Relaxed point defects in Li7NbO6 (R3)

Each is one defect in a periodic cell, named by the atoms that it adds and removes. Nearby atoms may have rearranged, and its site needn't be the most stable one. Unless it was free, the lattice is the bulk crystal's, which may come from another functional.

Li in place of one O atom (Li43Nb6O35, charge +2, atomic moments summing to 0.4 μB), loosely relaxed in r2SCAN:
84
Lattice="-2.758 7.9618 -4.8586 -5.5161 6.3694 4.8586 5.5161 6.3694 4.8586" pbc="T T T"
O -2.04 9.79 -3.448
Li -3.717 9.244 -2.845
Li -1.528 6.317 -1.524
Li -1.899 9.891 -1.44
Li -4.231 11.056 -1.076
O -0.961 4.523 -0.964
O -1.11 8.142 -1.023
O -3.722 9.303 -0.973
O -0.666 11.278 -1.017
O -3.877 12.937 -1.029
Li 0.03 9.47 -0.004
Nb 0.129 3.195 0.098
Nb -2.75 7.95 0.19
Nb 0.018 12.728 0.189
Nb -5.55 12.827 0.195
O 1.12 8.039 1.315
O -4.762 11.345 1.331
O 0.782 14.235 1.345
O 0.773 4.541 1.408
O -2.011 6.521 1.363
O -4.375 8.012 1.372
O -1.888 9.327 1.36
O 0.811 11.381 1.39
O -1.602 12.76 1.354
O -7.142 12.851 1.377
O -4.653 14.147 1.363
Li -3.855 6.141 1.847
Li 1.637 6.15 1.831
Li -0.654 7.91 1.825
Li -3.767 9.846 1.771
Li 1.775 9.843 1.814
Li -1.062 10.911 1.839
Li -6.637 10.952 1.761
Li -3.386 12.699 1.809
Li 2.147 3.18 1.899
Li -1.002 5.094 1.878
Li 2.113 12.781 1.874
Li -6.547 14.661 1.877
Li -3.786 15.697 1.863
Li -1.131 14.482 1.985
Li 3.612 6.588 3.217
Li 1.15 7.937 3.201
Li -1.93 6.688 3.335
Li -4.311 7.867 3.273
Li -2.007 9.336 3.309
Li 3.52 9.386 3.274
Li 0.866 11.436 3.335
Li -4.685 11.485 3.277
Li -1.527 12.629 3.349
Li -4.805 14.115 3.314
Li 0.7 4.606 3.378
Li 0.686 14.123 3.386
Li -1.88 16.228 3.363
Li -4.271 17.437 3.361
O -3.75 6.156 3.829
O -0.664 8.055 3.832
O -3.842 9.727 3.797
O -0.92 10.879 3.834
O -3.431 12.814 3.804
O 2.082 12.838 3.816
O -3.7 15.671 3.812
O -3.868 19.287 3.837
O 1.842 6.248 3.874
O 4.745 8.058 3.911
O 1.716 9.66 3.855
O -1.109 14.47 3.86
O -0.673 17.629 3.866
Li -0.004 6.411 4.818
Li 5.484 6.379 4.842
Li -2.667 11.234 4.846
Li 2.72 11.243 4.793
Li -0.071 15.875 4.904
Nb 0.02 9.551 5.032
Nb -2.771 14.319 5.009
Li 2.593 7.704 5.115
O 0.92 8.117 6.191
O -1.558 9.574 6.241
O 0.878 10.92 6.22
O -2.023 12.851 6.178
O -1.886 15.681 6.204
Li -0.652 14.252 6.645
Li -0.99 11.386 6.693
Li 2.112 9.619 6.839
Li 0.696 10.941 8.227

Li in place of one Nb atom (Li43Nb5O36, charge -4), loosely relaxed in r2SCAN:
84
Lattice="-2.758 7.9618 -4.8586 -5.5161 6.3694 4.8586 5.5161 6.3694 4.8586" pbc="T T T"
Li -2.717 8.041 -4.793
O -2.03 9.601 -3.562
Li -3.778 9.313 -2.756
Li -1.175 8.175 -2.737
Li -4.354 11.155 -1.545
O -0.944 4.478 -1.021
O -0.885 8.119 -0.956
O -0.617 11.242 -0.98
O -3.856 12.917 -1.022
O -3.837 9.545 -0.939
Li -1.617 6.412 -0.756
Li -1.998 9.708 -0.681
Li 0.068 9.567 -0.106
Li -2.672 4.747 0.045
Li -5.553 9.77 0.01
Li -2.818 14.292 0.005
Nb 0.018 3.084 0.171
Nb 0.081 12.784 0.201
Nb -5.56 12.855 0.19
Li -2.757 7.932 0.407
Li -3.9 6.274 1.042
Li -0.744 7.821 1.024
Li -3.665 9.769 1.085
O -1.914 6.357 1.238
O 0.931 14.191 1.249
O -1.626 3.208 1.343
O -4.511 8.028 1.275
O 1.136 7.972 1.334
O -1.808 9.453 1.274
O -4.814 11.334 1.339
O -7.182 12.871 1.308
O 0.893 4.455 1.411
O 0.824 11.368 1.379
O -1.547 12.843 1.394
O -4.567 14.097 1.383
O -1.98 16.098 1.42
Li -0.968 4.979 1.834
Li 1.668 6.083 1.83
Li -1.034 10.938 1.827
Li -3.365 12.624 1.82
Li 1.682 9.787 1.854
Li -6.703 11.077 1.933
Li -0.872 14.632 1.942
Li -3.836 15.693 1.888
Li 2.04 2.962 1.973
Li 2.123 12.843 2.097
Li -1.929 6.632 3.07
Li -4.283 7.895 3.094
Li -2.059 9.287 3.094
Li 1.022 7.824 3.22
Li -4.663 11.281 3.23
Li 3.587 6.677 3.321
Li 3.442 9.336 3.348
Li -4.77 14.039 3.298
Li -4.265 17.489 3.322
Li 0.724 4.489 3.378
Li 0.85 11.389 3.363
Li -1.482 12.671 3.366
Li -1.913 16.273 3.358
O 1.781 6.106 3.808
O 4.803 8.036 3.783
O 1.588 9.596 3.805
O -0.982 10.872 3.838
O -3.392 12.792 3.829
O -3.679 15.699 3.831
O -0.745 17.719 3.798
O -3.673 6.223 3.872
O -0.751 8.001 3.934
O -3.858 9.66 3.888
O 1.958 12.668 3.913
O -1.123 14.531 3.872
Li 0.853 14.191 4.188
Li -2.781 10.962 4.856
Nb -0.048 9.499 5.016
Nb -2.754 14.327 5.04
O -1.657 9.589 6.25
O 0.813 10.919 6.18
O -1.994 12.926 6.234
O -1.981 15.755 6.234
Li 2.098 9.558 6.7
Li -1.022 11.414 6.668
Li -0.659 14.382 6.702
Li 0.793 11.139 8.063
O -1.091 11.337 8.625

Li in place of one Nb atom (Li43Nb5O36, charge -3, atomic moments summing to 0.9 μB), loosely relaxed in r2SCAN:
84
Lattice="-2.758 7.9618 -4.8586 -5.5161 6.3694 4.8586 5.5161 6.3694 4.8586" pbc="T T T"
Li -2.709 8.031 -4.795
O -2.033 9.612 -3.536
Li -3.788 9.31 -2.766
Li -1.164 8.182 -2.736
Li -4.365 11.155 -1.523
O -0.948 4.471 -1.004
O -0.623 11.242 -0.967
O -3.867 12.93 -1.035
O -0.907 8.113 -0.926
O -3.832 9.523 -0.906
Li -1.578 6.366 -0.774
Li -1.973 9.753 -0.694
Li 0.092 9.577 -0.079
Li -5.601 9.772 0.043
Li -2.805 14.304 -0.001
Nb 0.035 3.08 0.17
Nb 0.082 12.789 0.204
Nb -5.575 12.863 0.192
Li -2.749 7.961 0.341
Li -3.916 6.266 1.067
Li -0.734 7.823 1.052
Li -3.657 9.809 1.117
O -1.95 6.352 1.214
O -4.505 8.057 1.234
O 1.141 7.976 1.333
O -1.806 9.448 1.263
O -4.815 11.34 1.331
O -7.18 12.882 1.313
O 0.928 14.179 1.289
O -1.619 3.187 1.354
O 0.889 4.464 1.4
O 0.832 11.375 1.395
O -1.561 12.834 1.384
O -4.597 14.107 1.39
O -1.989 16.092 1.412
Li -0.98 4.959 1.822
Li 1.683 6.085 1.831
Li -1.025 10.944 1.825
Li -3.377 12.643 1.82
Li 1.701 9.795 1.856
Li -6.702 11.077 1.935
Li -0.895 14.623 1.935
Li -3.845 15.697 1.887
Li 2.048 2.979 1.978
Li 2.135 12.836 2.084
Li -1.93 6.643 3.089
Li -4.279 7.907 3.099
Li -2.046 9.294 3.104
Li 1.048 7.835 3.225
Li -4.663 11.286 3.234
Li 3.6 6.674 3.319
Li 3.458 9.321 3.337
Li -4.772 14.048 3.312
Li -4.268 17.49 3.328
Li 0.727 4.509 3.379
Li 0.846 11.383 3.369
Li -1.501 12.66 3.353
Li -1.923 16.266 3.355
O 1.793 6.113 3.81
O -3.678 6.219 3.843
O 4.833 8.03 3.771
O 1.604 9.612 3.814
O -0.977 10.865 3.832
O -3.403 12.792 3.831
O -3.69 15.693 3.83
O -0.745 17.71 3.802
O -0.746 8.007 3.905
O -3.856 9.65 3.875
O 1.983 12.677 3.944
O -1.122 14.521 3.867
Li 0.81 14.178 4.14
Li -2.78 10.963 4.848
Li 2.809 11.034 4.891
Nb -0.052 9.487 5.021
Nb -2.756 14.328 5.034
O -1.656 9.592 6.247
O 0.813 10.918 6.166
O -1.981 12.93 6.23
O -1.961 15.757 6.224
Li 2.095 9.543 6.701
Li -1.027 11.407 6.67
Li -0.669 14.378 6.69
Li 0.785 11.122 8.058
O -1.089 11.339 8.635

Nb in place of one O atom (Li42Nb7O35, charge +1), loosely relaxed in r2SCAN:
84
Lattice="-2.758 7.9618 -4.8586 -5.5161 6.3694 4.8586 5.5161 6.3694 4.8586" pbc="T T T"
O -1.977 9.721 -3.486
Li -3.529 9.165 -2.698
Li -1.528 6.325 -1.512
Li -1.844 9.92 -1.412
Li -4.299 11.043 -1.405
O -1.016 4.524 -1.034
O -1.1 8.151 -1.012
O -0.639 11.277 -0.985
O -3.878 12.915 -1.027
O -3.691 9.353 -0.887
Li -2.735 4.827 -0.046
Li 0.027 9.484 -0.021
Li -8.175 14.297 0.022
Li -5.504 9.608 0.108
Nb -2.732 7.981 0.238
Nb -5.505 12.791 0.194
Nb 0.007 12.835 0.159
Nb -0.215 3.124 0.272
O 1.115 8.071 1.3
O 0.744 4.54 1.415
O -1.986 6.568 1.418
O -4.374 8.008 1.386
O -1.871 9.35 1.396
O -4.79 11.325 1.353
O 0.826 11.429 1.407
O -1.605 12.825 1.355
O -7.139 12.875 1.364
O -4.615 14.13 1.356
O 0.894 14.279 1.473
Li 2.105 3.13 1.728
Li 1.768 9.881 1.718
Li 1.548 6.144 1.772
Li -1.026 10.947 1.765
Li -6.653 11.008 1.766
Li -3.398 12.645 1.847
Li -0.985 5.132 1.906
Li -3.851 6.178 1.877
Li -0.658 7.952 1.865
Li -3.798 9.824 1.892
Li 2.121 12.782 1.889
Li -6.497 14.646 1.876
Li -3.759 15.667 1.861
Li -1.171 14.466 2.062
Li 3.552 6.496 3.067
Li 3.567 9.462 3.09
Li 1.141 7.927 3.178
Li 0.728 4.539 3.33
Li 0.913 11.473 3.325
Li -4.818 14.085 3.297
Li -1.953 6.717 3.369
Li -4.35 7.956 3.383
Li -2.083 9.352 3.353
Li -4.746 11.343 3.357
Li -1.533 12.581 3.404
Li -1.84 16.239 3.409
Li -4.316 17.437 3.382
Li 0.705 14.151 3.463
O -3.741 6.15 3.838
O 1.782 6.233 3.753
O 4.575 7.919 3.762
O -3.872 9.708 3.832
O -0.853 10.86 3.815
O -3.47 12.807 3.792
O -3.686 15.661 3.779
O -3.871 19.303 3.817
O -0.65 8.053 3.866
O 1.814 9.554 3.908
O 2.101 12.853 3.859
O -1.099 14.44 3.885
O -0.697 17.643 3.879
Li 0.002 6.323 4.8
Li -2.991 11.169 4.837
Nb -0.009 9.587 5.023
Nb -2.785 14.306 4.981
Nb 2.993 7.991 5.144
O -2.06 12.81 6.101
O -1.888 15.711 6.124
O 1.063 8.136 6.191
O 0.846 10.958 6.205
O -1.506 9.515 6.26
Li -0.651 14.216 6.592
Li -1.018 11.361 6.657
Li 2.102 9.746 6.883
Li 0.681 10.969 8.241

Nb in place of one O atom (Li42Nb7O35, charge -1), loosely relaxed in r2SCAN:
84
Lattice="-2.758 7.9618 -4.8586 -5.5161 6.3694 4.8586 5.5161 6.3694 4.8586" pbc="T T T"
O -2.076 9.625 -3.546
Li -3.664 9.154 -2.756
Li -1.834 9.92 -1.605
Li -1.522 6.322 -1.505
Li -4.293 11.04 -1.333
O -0.982 4.551 -1.097
O -1.103 8.157 -1.024
O -3.891 12.931 -0.99
O -3.7 9.335 -0.922
O -0.718 11.245 -0.89
Li -0.032 0.112 0.011
Li -0.02 9.497 0.004
Li -5.504 9.555 0.141
Nb -2.72 8.021 0.242
Nb -0.016 12.744 0.17
Nb -5.513 12.787 0.226
Nb -0.439 3.117 0.336
O 1.111 8.029 1.273
O 0.566 4.524 1.449
O -4.372 8.067 1.403
O -1.832 9.355 1.394
O -4.735 11.328 1.359
O 0.83 11.414 1.396
O -7.137 12.827 1.404
O -1.62 12.806 1.383
O -4.651 14.15 1.393
O 0.806 14.225 1.405
O -2.013 6.615 1.45
O -1.824 16.025 1.536
Li 1.556 6.047 1.702
Li 1.797 9.879 1.714
Li -6.568 10.991 1.831
Li -3.747 15.728 1.839
Li -3.868 6.217 1.902
Li -0.646 7.934 1.893
Li -1.019 10.937 1.885
Li -3.408 12.658 1.879
Li 2.117 12.786 1.889
Li -6.547 14.611 1.868
Li -1.092 5.141 1.96
Li -3.735 9.847 1.993
Li -1.082 14.47 2.048
Li 3.552 6.503 3.128
Li 1.179 7.899 3.114
Li 3.597 9.439 3.064
Li -4.467 17.434 3.202
Li 0.704 4.523 3.3
Li 0.895 11.429 3.337
Li -4.809 14.115 3.315
Li -1.948 6.762 3.43
Li -1.909 9.368 3.444
Li -1.487 12.617 3.366
Li -1.864 16.252 3.423
Li -4.366 8.009 3.457
Li 0.711 14.12 3.454
O 1.831 9.67 3.643
Li -4.656 11.312 3.594
O 1.807 6.214 3.816
O -0.564 8.027 3.848
O 4.578 7.957 3.763
O -0.832 10.934 3.814
O -3.431 12.813 3.804
O -3.717 15.678 3.827
O -3.921 19.268 3.825
O -3.75 6.166 3.88
O -3.71 9.697 3.914
O 2.105 12.87 3.866
O -1.076 14.431 3.891
O -0.706 17.648 3.931
Li 2.802 11.149 4.698
Li 0.036 6.354 4.822
Li -2.55 11.155 4.75
Nb -2.771 14.31 4.984
Nb 2.775 8.212 5.135
Nb 0.245 9.507 5.064
Li -3.382 9.267 5.784
O -2.055 12.826 6.143
O -1.845 15.716 6.097
O -1.555 9.521 6.187
O 0.818 10.998 6.293
Li -1.039 11.3 6.599
Li -0.649 14.2 6.642
Li 2.138 9.873 6.962
Li 0.632 10.988 8.287

Nb in place of one O atom (Li42Nb7O35, charge +2, atomic moments summing to 0.9 μB), loosely relaxed in r2SCAN:
84
Lattice="-2.758 7.9618 -4.8586 -5.5161 6.3694 4.8586 5.5161 6.3694 4.8586" pbc="T T T"
O -1.994 9.744 -3.486
Li -3.528 9.126 -2.719
Li -1.524 6.351 -1.547
Li -1.867 9.889 -1.442
Li -4.318 11.038 -1.425
O -3.882 12.921 -1.063
O -0.99 4.555 -1.026
O -1.104 8.154 -1.029
O -0.653 11.25 -1.012
O -3.703 9.35 -0.918
Li -2.669 4.921 -0.022
Li 0.029 9.367 -0.003
Li -8.174 14.341 0.013
Li -5.498 9.605 0.122
Nb -0.017 12.671 0.149
Nb -0.134 3.183 0.243
Nb -2.744 7.982 0.218
Nb -5.498 12.804 0.172
O 1.116 8.06 1.324
O -4.794 11.337 1.339
O -7.138 12.908 1.344
O -4.584 14.125 1.341
O 0.809 4.564 1.423
O -2.014 6.538 1.374
O -4.38 8.028 1.371
O -1.864 9.326 1.392
O 0.84 11.427 1.427
O -1.587 12.732 1.377
O 0.785 14.332 1.355
Li 2.124 3.114 1.729
Li 1.783 9.849 1.74
Li -6.673 11.031 1.707
Li 1.599 6.162 1.827
Li -3.39 12.631 1.843
Li -0.968 5.146 1.88
Li -3.884 6.19 1.87
Li -0.66 7.921 1.864
Li -3.787 9.839 1.872
Li -1.02 10.883 1.872
Li 2.126 12.818 1.868
Li -6.472 14.671 1.85
Li -3.729 15.641 1.883
Li -1.158 14.441 2.005
Li 3.579 6.497 3.146
Li 3.62 9.492 3.067
Li 1.137 7.906 3.206
Li 0.684 4.541 3.318
Li -1.973 6.714 3.334
Li -4.743 11.371 3.305
Li -4.812 14.068 3.285
Li -4.36 7.968 3.364
Li -2.089 9.334 3.373
Li 0.937 11.472 3.376
Li -1.537 12.567 3.412
Li -1.824 16.222 3.419
Li -4.278 17.392 3.355
Li 0.675 14.156 3.456
O -3.746 6.167 3.827
O 4.587 7.967 3.787
O -3.877 9.726 3.825
O -0.836 10.843 3.819
O -3.467 12.8 3.797
O 2.095 12.874 3.814
O -3.704 15.648 3.796
O 1.825 6.203 3.875
O -0.646 8.045 3.871
O 1.863 9.536 3.932
O -1.117 14.425 3.862
O -0.706 17.649 3.891
O -3.889 19.263 3.852
Li -0.056 6.327 4.797
Li -3.051 11.198 4.864
Nb -2.782 14.293 4.98
Nb -0.022 9.575 5.05
Nb 2.986 8.117 5.159
O -1.884 15.716 6.109
O 1.051 8.166 6.222
O 0.804 10.975 6.206
O -2.062 12.832 6.151
O -1.519 9.495 6.27
Li -0.66 14.22 6.603
Li -1.045 11.366 6.671
Li 2.067 9.815 6.916
Li 0.662 10.978 8.283

Nb in place of one Li atom (Li41Nb7O36, charge +4), loosely relaxed in r2SCAN:
84
Lattice="-2.758 7.9618 -4.8586 -5.5161 6.3694 4.8586 5.5161 6.3694 4.8586" pbc="T T T"
Nb -2.768 7.948 -4.785
O -2.1 9.508 -3.605
Li -3.925 9.399 -2.864
Li -1.931 9.864 -1.469
Li -4.331 11.056 -1.517
Li -1.542 6.306 -1.417
O -0.666 11.262 -1.053
O -0.966 4.491 -1.031
O -1.101 8.15 -1.009
O -3.718 9.338 -1.008
O -3.913 12.913 -1.019
Li 0.043 9.496 0.034
Nb -0.02 3.306 0.174
Nb -2.725 8 0.208
Nb -5.403 12.691 0.201
Nb -0.125 12.653 0.184
O 1.12 8.021 1.336
O -4.403 8.081 1.308
O -7.266 12.989 1.272
O 1.082 14.116 1.255
O -1.595 3.188 1.369
O 0.802 4.5 1.414
O -2.028 6.578 1.409
O -1.904 9.367 1.382
O 0.772 11.343 1.358
O -4.792 11.381 1.439
O -1.569 12.793 1.415
O -4.693 14.127 1.362
O -1.987 16.042 1.356
Li -3.915 6.188 1.691
Li 1.587 6.161 1.725
Li 2.199 3.167 1.817
Li -3.748 9.885 1.788
Li -6.645 10.865 1.843
Li -1.154 5.047 1.882
Li -0.645 7.937 1.876
Li 1.713 9.808 1.872
Li -3.353 12.809 1.948
Li -1.026 14.604 1.91
Li -3.834 15.704 1.891
Li -1.041 10.877 1.963
Li 2.065 12.578 2.014
Li -6.411 14.631 1.99
Li 3.444 6.586 3.148
Li -4.28 8.027 3.163
Li 0.665 4.596 3.315
Li -1.969 6.725 3.35
Li 1.207 7.876 3.292
Li 3.419 9.258 3.346
Li -1.904 16.214 3.346
Li -4.228 17.45 3.348
Li -2.061 9.349 3.371
Li 0.817 11.426 3.449
Li -4.634 11.47 3.352
Li -1.509 12.66 3.448
Li -4.8 14.107 3.415
Li 0.72 14.088 3.481
O 1.791 6.088 3.848
O -3.871 6.185 3.813
O 4.842 7.882 3.813
O -0.689 8.029 3.829
O 1.643 9.685 3.818
O -3.442 12.827 3.841
O -1.096 14.506 3.835
O -3.717 15.686 3.837
O -3.902 9.715 3.875
O -0.966 10.884 3.872
O 2.091 12.815 3.879
O -0.673 17.63 3.883
Li 0.029 6.498 4.868
Li 2.628 11.115 4.863
Li -2.668 11.219 4.851
Li 0.002 15.836 4.867
Nb 0.006 9.494 5.022
Nb -2.773 14.365 5.032
O 0.933 10.899 6.156
O -2.029 12.856 6.155
O -1.559 9.611 6.265
O -1.902 15.659 6.267
Li 2.13 9.435 6.621
Li -0.943 11.426 6.551
Li -0.656 14.217 6.599
Li 0.832 10.836 8.007
O -0.981 11.399 8.663

Nb in place of one Li atom (Li41Nb7O36, charge +3, atomic moments summing to 0.9 μB), loosely relaxed in r2SCAN:
84
Lattice="-2.758 7.9618 -4.8586 -5.5161 6.3694 4.8586 5.5161 6.3694 4.8586" pbc="T T T"
Nb -2.741 7.921 -4.758
O -2.089 9.49 -3.596
Li -3.951 9.391 -2.893
Li -1.557 6.311 -1.471
Li -1.93 9.86 -1.491
Li -4.308 11.064 -1.51
O -0.971 4.515 -1.039
O -1.098 8.15 -1.005
O -3.717 9.329 -1.017
O -0.656 11.259 -1.046
O -3.885 12.915 -1.018
Li 0.034 9.536 0.017
Nb -0.05 3.285 0.132
Nb -2.736 7.988 0.199
Nb -5.406 12.697 0.19
Nb -0.128 12.692 0.216
O 1.132 8.015 1.344
O -4.396 8.064 1.324
O -7.202 12.9 1.324
O 0.938 14.119 1.293
O -1.591 3.204 1.378
O 0.817 4.475 1.393
O -2.011 6.564 1.384
O -1.915 9.353 1.384
O 0.754 11.331 1.357
O -4.774 11.367 1.414
O -1.603 12.785 1.412
O -4.677 14.12 1.369
O -1.991 16.057 1.36
Li 2.184 3.157 1.819
Li 1.606 6.137 1.755
Li -3.891 6.181 1.752
Li -3.759 9.865 1.809
Li -6.659 10.921 1.816
Li -1.105 5.04 1.865
Li -0.64 7.937 1.857
Li 1.707 9.812 1.861
Li -1.058 10.872 1.948
Li -3.379 12.774 1.937
Li -1.024 14.609 1.902
Li -3.833 15.705 1.898
Li 2.057 12.607 1.981
Li -6.402 14.606 2.001
Li 3.468 6.633 3.208
Li -4.287 7.988 3.202
Li 0.689 4.573 3.303
Li -1.952 6.706 3.325
Li 1.205 7.875 3.299
Li 3.415 9.294 3.323
Li -4.645 11.465 3.347
Li -2.066 9.337 3.364
Li 0.812 11.429 3.423
Li -1.524 12.658 3.428
Li -4.793 14.109 3.427
Li 0.713 14.097 3.435
Li -1.905 16.217 3.355
Li -4.241 17.467 3.365
O 1.781 6.084 3.829
O -3.781 6.154 3.8
O -0.688 8.03 3.828
O 4.815 7.982 3.817
O 1.639 9.694 3.816
O -3.44 12.822 3.849
O -1.1 14.502 3.836
O -3.716 15.688 3.845
O -3.896 9.715 3.863
O -0.974 10.882 3.866
O 2.079 12.822 3.864
O -0.659 17.622 3.868
Li -2.697 11.189 4.849
Li 0.005 6.463 4.855
Li 2.633 11.142 4.87
Li 0.007 15.854 4.87
Nb 0.005 9.505 5.021
Nb -2.761 14.357 5.042
O 0.929 10.908 6.158
O -2.015 12.879 6.187
O -1.905 15.688 6.247
O -1.562 9.614 6.263
Li 2.138 9.443 6.632
Li -0.954 11.433 6.59
Li -0.652 14.258 6.652
Li 0.842 10.842 8.013
O -0.969 11.398 8.683

One interstitial Li atom (Li92Nb13O78, charge +1), loosely relaxed in r2SCAN:
183
Lattice="-2.758 11.1465 4.8586 11.0321 -3.1847 4.8586 8.2741 7.9618 -4.8586" pbc="T T T"
Li 10.017 8.212 -3.054
Li 7.181 9.349 -3.052
Li 7.636 6.339 -3.021
Li 9.125 9.782 -1.631
Li 6.664 11.095 -1.63
Li 9.031 12.575 -1.632
Li 3.473 2.966 -1.527
Li 6.34 5.086 -1.519
Li 11.853 5.07 -1.527
Li 3.98 6.309 -1.521
Li 9.485 6.307 -1.528
Li 14.992 6.298 -1.513
Li 11.731 7.743 -1.532
Li 6.227 7.792 -1.537
Li 6.387 14.603 -1.539
O 7.154 3.367 -1.026
O 4.544 4.533 -1.022
O 10.049 4.544 -1.019
O 7.586 6.498 -1.021
O 13.095 6.457 -1.028
O 9.91 8.133 -1.025
O 4.417 8.152 -1.04
O 12.799 9.312 -1.039
O 7.343 9.405 -1.004
O 4.841 11.241 -1.026
O 10.244 11.218 -1.003
O 7.226 12.83 -1.007
Li 2.755 4.789 -0.024
Li 8.257 4.77 -0.004
Li 13.775 4.792 -0.009
Li 5.504 9.57 -0.026
Li 11.028 9.556 -0.02
Li 8.281 14.34 -0.023
Nb 5.509 3.19 0.179
Nb 11.024 3.209 0.2
Nb 2.771 7.982 0.164
Nb 8.267 7.969 0.18
Nb 13.769 7.971 0.166
Nb 5.522 12.744 0.177
Nb 11.027 12.738 0.177
Li 8.281 11.15 0.342
O 0.76 1.754 1.32
O 0.858 4.565 1.32
O 17.682 8.022 1.321
O 9.063 9.461 1.342
O 6.413 11.313 1.341
O 9.34 12.677 1.341
O 3.611 -0.237 1.357
O 6.275 1.767 1.361
O 11.784 1.777 1.368
O 3.895 3.239 1.368
O 14.935 3.241 1.361
O 9.405 3.272 1.369
O 6.367 4.562 1.365
O 11.883 4.571 1.369
O 17.4 4.565 1.368
O 3.519 6.549 1.359
O 14.531 6.548 1.354
O 9.047 6.613 1.392
O 1.157 8.033 1.355
O 6.658 8.008 1.368
O 12.157 8.045 1.357
O 3.641 9.34 1.357
O 14.634 9.335 1.361
O 11.801 11.32 1.361
O 3.956 12.749 1.39
O 6.362 14.121 1.365
O 11.809 14.088 1.394
O 3.52 16.094 1.363
O 9.019 16.067 1.356
O 6.664 17.567 1.359
Li 4.424 1.36 1.837
Li 9.921 1.376 1.839
Li 2.103 3.145 1.807
Li 4.484 5.044 1.836
Li 15.508 5.047 1.836
Li 1.666 6.172 1.797
Li 12.682 6.167 1.848
Li 15.888 7.923 1.804
Li 1.751 9.823 1.85
Li 15.457 10.922 1.838
Li 7.234 0.266 1.854
Li 7.626 3.152 1.856
Li 13.156 3.161 1.854
Li 10.002 5.078 1.862
Li 7.183 6.149 1.866
Li 4.875 7.911 1.851
Li 10.382 7.996 1.868
Li 12.778 9.829 1.852
Li 4.486 10.902 1.869
Li 2.149 12.689 1.859
Li 13.148 12.706 1.861
Li 4.487 14.595 1.864
Li 9.948 14.554 1.87
Li 7.166 15.713 1.851
Li 7.164 9.73 1.97
Li 10.059 10.903 1.972
Li 7.596 12.819 1.971
Li 8.967 -0.221 3.331
Li 6.338 1.892 3.336
Li 11.868 1.903 3.331
Li 3.93 3.098 3.321
Li 9.486 3.125 3.333
Li 6.216 4.548 3.342
Li 11.743 4.573 3.345
Li 3.584 6.659 3.327
Li 14.621 6.676 3.321
Li 1.222 7.89 3.324
Li 12.247 7.906 3.332
Li 3.475 9.33 3.331
Li 14.505 9.337 3.332
Li 0.841 11.435 3.345
Li 15.018 12.672 3.34
Li 9.112 6.686 3.372
Li 6.722 7.866 3.376
Li 8.976 9.371 3.374
Li 6.38 11.432 3.376
Li 11.895 11.452 3.38
Li 9.462 12.65 3.376
Li 3.987 12.656 3.37
Li 6.203 14.139 3.378
Li 11.718 14.11 3.37
O 10.351 -1.508 3.809
O 7.146 0.174 3.828
O 12.679 0.171 3.811
O 10.061 1.347 3.81
O 7.593 3.269 3.836
O 13.119 3.285 3.828
O 4.37 4.922 3.839
O 9.919 4.958 3.835
O 1.792 6.118 3.834
O 7.297 6.113 3.834
O 12.828 6.138 3.829
O -0.672 8.029 3.818
O 4.832 8.031 3.839
O 10.356 8.074 3.825
O 1.653 9.713 3.831
O 12.694 9.732 3.839
O -0.963 10.886 3.828
O 4.566 10.884 3.826
O 15.619 10.888 3.837
O 2.087 12.822 3.834
O 13.123 12.826 3.832
O 9.895 14.494 3.826
O 15.438 14.505 3.837
O 12.812 15.672 3.835
O 7.166 9.7 3.871
O 10.083 10.919 3.872
O 7.568 12.834 3.871
Li 8.267 1.59 4.833
Li 5.537 6.375 4.85
Li 11.047 6.38 4.85
Li 2.756 11.134 4.849
Li 8.274 11.15 4.892
Li 13.789 11.169 4.855
Nb 11.03 0.004 4.989
Nb 8.275 4.775 5.037
Nb 0.004 9.54 5.024
Nb 13.791 14.34 5.038
Nb 5.501 9.542 5.057
Nb 11.051 9.553 5.057
O 9.039 3.354 6.225
O 6.657 4.832 6.223
O 9.122 6.15 6.221
O 6.253 8.106 6.226
O 11.801 8.128 6.228
O 3.89 9.606 6.227
O 9.431 9.61 6.227
O 6.36 10.915 6.227
O 11.914 10.923 6.228
Li 10.014 1.848 6.667
Li 10.402 4.754 6.696
Li 7.247 6.627 6.716
Li 4.389 7.723 6.717
Li 9.943 7.731 6.713
Li 2.108 9.501 6.708
Li 7.639 9.502 6.697
Li 10.015 11.425 6.698
Li 12.7 12.524 6.715
Li 8.983 6.142 8.196
Li 6.341 8.252 8.189
Li 9.499 9.475 8.189
Li 8.28 7.965 9.693
